Relaxed surfaces of CaLaCo4As4 (P4/mmm)

Miller indices refer to the conventional cell with roughly a = 4.0 Å, c = 10.1 Å. A slab's termination, or an adsorbate's site, needn't be the most stable one. Unless it was free, the lattice is the bulk crystal's, which may come from another functional.

A (001) slab with As2Ca2 beyond the crystal's formula (As10Ca4Co8La2, net moment 4.7 μB), relaxed in PBEsol:
24
Lattice="5.5913 0 0 0 5.5913 0 0 0 28.7098" pbc="T T F"
As 2.796 0 8.07
Ca 0 0 9.175
Ca 2.796 2.796 9.175
As 0 2.796 10.349
As 2.796 0 10.515
Co 1.377 1.418 11.666
Co 4.214 1.418 11.666
Co 1.377 4.173 11.666
Co 4.214 4.173 11.666
As 0 0 12.853
As 2.796 2.796 12.853
La 2.796 0 14.355
La 0 2.796 14.355
As 0 0 15.857
As 2.796 2.796 15.857
Co 1.377 1.418 17.044
Co 4.214 1.418 17.044
Co 1.377 4.173 17.044
Co 4.214 4.173 17.044
As 2.796 0 18.195
As 0 2.796 18.361
Ca 0 0 19.535
Ca 2.796 2.796 19.535
As 2.796 0 20.64

A (001) slab with Ca beyond the crystal's formula (As4Ca2Co4La, net moment 2.4 μB), relaxed in PBEsol:
11
Lattice="3.9536 0 0 0 3.9536 0 0 0 26.0281" pbc="T T F"
Ca 0 0 8.143
As 1.977 1.977 9.067
Co 1.977 0 10.348
Co 0 1.977 10.348
As 0 0 11.54
La 1.977 1.977 13.014
As 0 0 14.488
Co 1.977 0 15.68
Co 0 1.977 15.68
As 1.977 1.977 16.961
Ca 0 0 17.885

A (001) slab with As2La2 beyond the crystal's formula (As10Ca2Co8La4, net moment 5.4 μB), relaxed in PBEsol:
24
Lattice="5.5913 0 0 0 5.5913 0 0 0 29.0232" pbc="T T F"
As 0 0 8.309
La 2.796 0 9.518
La 0 2.796 9.518
As 2.796 2.796 10.698
As 0 0 10.877
Co 1.417 1.417 11.995
Co 4.175 1.417 11.995
Co 1.417 4.175 11.995
Co 4.175 4.175 11.995
As 2.796 0 13.189
As 0 2.796 13.189
Ca 0 0 14.512
Ca 2.796 2.796 14.512
As 2.796 0 15.834
As 0 2.796 15.834
Co 1.417 1.417 17.029
Co 4.175 1.417 17.029
Co 1.417 4.175 17.029
Co 4.175 4.175 17.029
As 0 0 18.146
As 2.796 2.796 18.325
La 2.796 0 19.505
La 0 2.796 19.505
As 0 0 20.714

A (001) slab with As2La beyond the crystal's formula (As6CaCo4La2, net moment 2.3 μB), relaxed in PBEsol:
13
Lattice="3.9536 0 0 0 3.9536 0 0 0 29.0232" pbc="T T F"
As 0 0 8.323
La 1.977 1.977 9.356
As 0 0 10.819
Co 1.977 0 12.003
Co 0 1.977 12.003
As 1.977 1.977 13.182
Ca 0 0 14.512
As 1.977 1.977 15.841
Co 1.977 0 17.02
Co 0 1.977 17.02
As 0 0 18.204
La 1.977 1.977 19.667
As 0 0 20.7
